Relaxed point defects in CuAl2Sn2As5 (C2)

Each is one defect in a periodic cell, named by the atoms that it adds and removes. Nearby atoms may have rearranged, and its site needn't be the most stable one. Unless it was free, the lattice is the bulk crystal's, which may come from another functional.

One Sn vacancy (Al12As30Cu6Sn11), relaxed in r2SCAN:
59
Lattice="-6.4962 -8.7044 -0.0174 -12.9925 0 -0.0347 -13.0288 -17.4088 -12.9868" pbc="T T T"
Cu -26.017 -23.158 -13.02
Cu -19.529 -20.275 -12.979
Cu -25.997 -17.406 -12.928
As -21.441 -24.753 -12.474
As -27.962 -21.89 -12.474
As -21.451 -18.94 -12.476
Al -23.48 -20.146 -11.736
Al -16.9 -17.366 -11.742
Al -29.865 -23.254 -11.649
As -18.835 -21.764 -11.248
As -18.834 -15.91 -11.243
As -25.288 -18.619 -10.992
Sn -27.217 -20.298 -10.514
Sn -20.902 -17.357 -10.439
Sn -14.288 -14.613 -10.345
As -22.765 -21.602 -9.812
As -16.259 -18.727 -9.75
As -23.02 -16.025 -9.681
Sn -18.248 -20.367 -9.099
Sn -18.235 -14.536 -9.081
As -20.214 -18.799 -8.333
As -13.549 -16.074 -8.325
As -20.235 -13.008 -8.306
Al -22.162 -14.543 -7.914
Al -15.575 -17.33 -7.779
Al -15.665 -11.534 -7.795
As -17.641 -10.258 -7.158
As -17.588 -16.073 -7.057
As -11.065 -13.163 -7.047
Cu -12.99 -14.533 -6.598
Cu -19.504 -11.551 -6.553
Cu -19.531 -17.374 -6.549
As -21.455 -16.05 -6.073
As -14.914 -13.191 -6.092
As -8.447 -10.243 -5.972
Al -16.899 -8.735 -5.386
Al -16.86 -14.491 -5.33
Al -10.391 -11.582 -5.283
As -18.775 -12.978 -4.806
As -12.313 -10.111 -4.771
As -5.808 -7.224 -4.744
Sn -14.273 -11.697 -4.004
Sn -14.285 -5.863 -4.016
Sn -7.783 -8.759 -3.914
As -9.743 -12.91 -3.261
As -16.227 -10.007 -3.313
As -9.755 -7.082 -3.248
Sn -18.191 -11.646 -2.592
Sn -11.713 -8.77 -2.579
Sn -5.209 -5.884 -2.543
As -13.672 -7.184 -1.808
As -7.18 -4.302 -1.775
As -20.171 -10.12 -1.745
Al -15.599 -8.672 -1.274
Al -9.118 -5.74 -1.218
Al -2.624 -2.894 -1.198
As -17.542 -7.363 -0.522
As -11.074 -4.407 -0.506
As -4.567 -1.552 -0.509
